Relaxed structures from a DFT study of these cases:
- Rh (Fm-3m)
- pseudomorphic Rh on Ta(110)

They can include metastable forms and reference structures, such as a clean host or a free molecule. Learned potentials proposed many of the starting structures, and made any amorphous part.

Whole layers (RhTa8), relaxed in r2SCAN+rVV10 with the first 2 atoms held:
9
Lattice="2.8529 0 0 1.9019 2.6897 0 0 0 38.3" pbc="T T F"
Ta 0 0 2
Ta 0.951 1.345 4.329
Ta 0.001 0 6.644
Ta 0.952 1.345 8.975
Ta 1.903 2.689 11.308
Ta 0.953 1.344 13.639
Ta 1.904 2.689 15.967
Ta 0.955 1.343 18.288
Rh 1.908 2.686 20.228

Whole layers (RhTa8), relaxed in PBEsol with the first 2 atoms held:
9
Lattice="2.8418 0 0 1.8946 2.6793 0 0 0 38.1522" pbc="T T F"
Ta 0 0 1.992
Ta 0.947 1.34 4.313
Ta 2.842 0 6.616
Ta 0.947 1.34 8.935
Ta 0 0 11.256
Ta 3.789 1.34 13.577
Ta 0.001 0 15.893
Ta 0.948 1.339 18.21
Rh 0 0 20.152

Whole layers (RhTa8), relaxed in rev-vdW-DF2 with the first 2 atoms held:
9
Lattice="2.8583 0 0 1.9055 2.6948 0 0 0 38.3732" pbc="T T F"
Ta 0 0 2.004
Ta 0.953 1.347 4.338
Ta 2.856 0.002 6.655
Ta 3.808 1.35 8.987
Ta 2.854 0.004 11.323
Ta 3.805 1.351 13.657
Ta 2.853 0.004 15.986
Ta 3.806 1.351 18.315
Rh 2.854 0.003 20.274

Whole layers (RhTa8), relaxed in RPBE with the first 2 atoms held:
9
Lattice="2.8918 0 0 1.9279 2.7264 0 0 0 38.8232" pbc="T T F"
Ta 0 0 2.027
Ta 0.964 1.363 4.388
Ta 0 0 6.734
Ta 0.964 1.363 9.096
Ta 1.928 2.726 11.461
Ta 0.964 1.363 13.824
Ta 0 0 16.184
Ta 3.855 1.363 18.537
Rh 2.89 0.001 20.506

Whole layers (Rh2Ta8, net moment 0.2 μB), relaxed in PBEsol with the first 2 atoms held:
10
Lattice="2.8418 0 0 1.8946 2.6793 0 0 0 38.1522" pbc="T T F"
Ta 0 0 1.992
Ta 0.947 1.34 4.313
Ta 2.841 0.001 6.617
Ta 3.789 1.34 8.935
Ta 1.897 2.678 11.255
Ta 0.952 1.337 13.576
Ta 2.829 0.009 15.888
Ta 3.742 1.373 18.187
Rh 2.666 0.125 20.207
Rh 1.302 1.088 22.153

Whole layers (Rh2Ta8, net moment 0.4 μB), relaxed in rev-vdW-DF2 with the first 2 atoms held:
10
Lattice="2.8583 0 0 1.9055 2.6948 0 0 0 38.3732" pbc="T T F"
Ta 0 0 2.004
Ta 0.953 1.347 4.338
Ta 2.858 0 6.655
Ta 0.954 1.347 8.987
Ta 1.91 2.691 11.322
Ta 0.959 1.343 13.656
Ta 2.847 0.007 15.983
Ta 3.765 1.379 18.293
Rh 2.683 0.123 20.326
Rh 1.318 1.088 22.303

Whole layers (Rh2Ta8, net moment 1 μB), relaxed in RPBE with the first 2 atoms held:
10
Lattice="2.8918 0 0 1.9279 2.7264 0 0 0 38.8232" pbc="T T F"
Ta 0 0 2.027
Ta 0.964 1.363 4.388
Ta 0 0 6.734
Ta 0.966 1.362 9.096
Ta 1.935 2.722 11.461
Ta 0.973 1.357 13.824
Ta 2.886 0.005 16.18
Ta 3.81 1.396 18.517
Rh 2.724 0.12 20.561
Rh 1.349 1.093 22.583

Whole layers (Rh2Ta8, net moment 1.7 μB), relaxed in r2SCAN+rVV10 with the first 2 atoms held:
10
Lattice="2.8529 0 0 1.9019 2.6897 0 0 0 38.3" pbc="T T F"
Ta 0 0 2
Ta 0.951 1.345 4.329
Ta 1.904 2.689 6.643
Ta 0.952 1.345 8.974
Ta 2.849 0.003 11.307
Ta 3.798 1.35 13.639
Ta 1.911 2.684 15.962
Ta 1.015 1.3 18.266
Rh 2.102 2.549 20.291
Rh 3.483 1.572 22.281

Whole layers (Rh2Ta8, net moment 1.7 μB), relaxed in r2SCAN+rVV10 with the first 2 atoms held:
10
Lattice="2.8529 0 0 1.9019 2.6897 0 0 0 38.3" pbc="T T F"
Ta 0 0 2
Ta 0.951 1.345 4.329
Ta 2.852 0.001 6.644
Ta 0.952 1.344 8.975
Ta 1.909 2.685 11.308
Ta 0.96 1.338 13.639
Ta 2.848 0.004 15.962
Ta 3.745 1.387 18.267
Rh 2.659 0.138 20.292
Rh 1.279 1.114 22.283

Whole layers (Rh3Ta8, net moment 2.6 μB), relaxed in r2SCAN+rVV10 with the first 2 atoms held:
11
Lattice="2.8529 0 0 1.9019 2.6897 0 0 0 38.3" pbc="T T F"
Ta 0 0 2
Ta 0.951 1.345 4.329
Ta 2.852 0.001 6.643
Ta 3.803 1.347 8.974
Ta 1.905 2.689 11.307
Ta 0.955 1.344 13.639
Ta 2.844 0.009 15.972
Ta 3.746 1.388 18.274
Rh 2.712 0.102 20.275
Rh 1.336 1.075 22.31
Rh 2.775 0.057 24.238

Whole layers (Rh3Ta8), relaxed in PBEsol with the first 2 atoms held:
11
Lattice="2.8418 0 0 1.8946 2.6793 0 0 0 38.1522" pbc="T T F"
Ta 0 0 1.992
Ta 0.947 1.34 4.313
Ta 1.897 2.678 6.616
Ta 0.952 1.336 8.934
Ta 1.906 2.671 11.255
Ta 0.963 1.328 13.574
Ta 1.903 2.672 15.894
Ta 3.752 1.365 18.19
Rh 2.713 0.09 20.204
Rh 1.355 1.05 22.216
Rh 2.786 0.038 24.077

Whole layers (Rh3Ta8), relaxed in rev-vdW-DF2 with the first 2 atoms held:
11
Lattice="2.8583 0 0 1.9055 2.6948 0 0 0 38.3732" pbc="T T F"
Ta 0 0 2.004
Ta 0.953 1.347 4.338
Ta 1.908 2.693 6.655
Ta 0.959 1.344 8.986
Ta 1.919 2.686 11.321
Ta 0.972 1.336 13.655
Ta 1.918 2.688 15.988
Ta 3.778 1.373 18.295
Rh 2.735 0.09 20.323
Rh 1.371 1.054 22.36
Rh 2.808 0.038 24.245

Whole layers (Rh3Ta8, net moment 0.3 μB), relaxed in RPBE with the first 2 atoms held:
11
Lattice="2.8918 0 0 1.9279 2.7264 0 0 0 38.8232" pbc="T T F"
Ta 0 0 2.027
Ta 0.964 1.363 4.388
Ta 2.89 0.001 6.734
Ta 3.853 1.366 9.095
Ta 0.001 0 11.461
Ta 0.967 1.363 13.823
Ta 2.884 0.008 16.186
Ta 3.793 1.41 18.52
Rh 2.737 0.112 20.557
Rh 1.364 1.083 22.632
Rh 2.818 0.055 24.533

Whole layers (Rh3Ta8, net moment 2.6 μB), relaxed in r2SCAN+rVV10 with the first 2 atoms held:
11
Lattice="2.8529 0 0 1.9019 2.6897 0 0 0 38.3" pbc="T T F"
Ta 0 0 2
Ta 0.951 1.345 4.329
Ta 2.852 0.001 6.643
Ta 3.801 1.347 8.974
Ta 2.843 0.006 11.307
Ta 3.791 1.353 13.639
Ta 2.85 0.001 15.972
Ta 0.992 1.314 18.273
Rh 2.024 2.602 20.274
Rh 3.398 1.63 22.309
Rh 1.958 2.648 24.237

Whole layers (Rh3Ta8, net moment 2.4 μB), relaxed in r2SCAN+rVV10 with the first 2 atoms held:
11
Lattice="2.8529 0 0 1.9019 2.6897 0 0 0 38.3" pbc="T T F"
Ta 0 0 2
Ta 0.951 1.345 4.329
Ta 2.849 0.003 6.643
Ta 3.797 1.349 8.974
Ta 2.848 0.004 11.306
Ta 3.797 1.35 13.639
Ta 2.826 0.02 15.971
Ta 3.715 1.409 18.271
Rh 2.649 0.145 20.265
Rh 1.247 1.136 22.334
Rh 2.633 2.173 24.257

Whole layers (RhTa8), relaxed in r2SCAN+rVV10 with the first 2 atoms held:
9
Lattice="2.8529 0 0 1.9019 2.6897 0 0 0 38.3" pbc="T T F"
Ta 0 0 2
Ta 0.951 1.345 4.329
Ta 1.904 2.689 6.642
Ta 0.954 1.343 8.977
Ta 1.907 2.686 11.311
Ta 0.957 1.341 13.638
Ta 1.909 2.684 15.928
Rh 0.961 1.338 18.023
Ta 1.912 2.683 20.046

Whole layers (RhTa8), relaxed in PBEsol with the first 2 atoms held:
9
Lattice="2.8418 0 0 1.8946 2.6793 0 0 0 38.1522" pbc="T T F"
Ta 0 0 1.992
Ta 0.947 1.34 4.313
Ta 2.842 0 6.615
Ta 3.788 1.341 8.94
Ta 2.84 0.002 11.259
Ta 3.787 1.342 13.575
Ta 2.839 0.002 15.864
Rh 3.787 1.342 17.959
Ta 2.84 0.002 19.979

Whole layers (RhTa8), relaxed in rev-vdW-DF2 with the first 2 atoms held:
9
Lattice="2.8583 0 0 1.9055 2.6948 0 0 0 38.3732" pbc="T T F"
Ta 0 0 2.004
Ta 0.953 1.347 4.338
Ta 1.908 2.693 6.653
Ta 0.956 1.345 8.991
Ta 1.91 2.692 11.323
Ta 0.958 1.344 13.653
Ta 1.911 2.691 15.952
Rh 0.959 1.343 18.064
Ta 1.912 2.69 20.101

Whole layers (RhTa8), relaxed in RPBE with the first 2 atoms held:
9
Lattice="2.8918 0 0 1.9279 2.7264 0 0 0 38.8232" pbc="T T F"
Ta 0 0 2.027
Ta 0.964 1.363 4.388
Ta 0 0 6.732
Ta 3.855 1.363 9.098
Ta 2.891 0.001 11.464
Ta 3.855 1.364 13.823
Ta 2.891 0.001 16.144
Rh 0.964 1.363 18.281
Ta 1.929 2.726 20.331
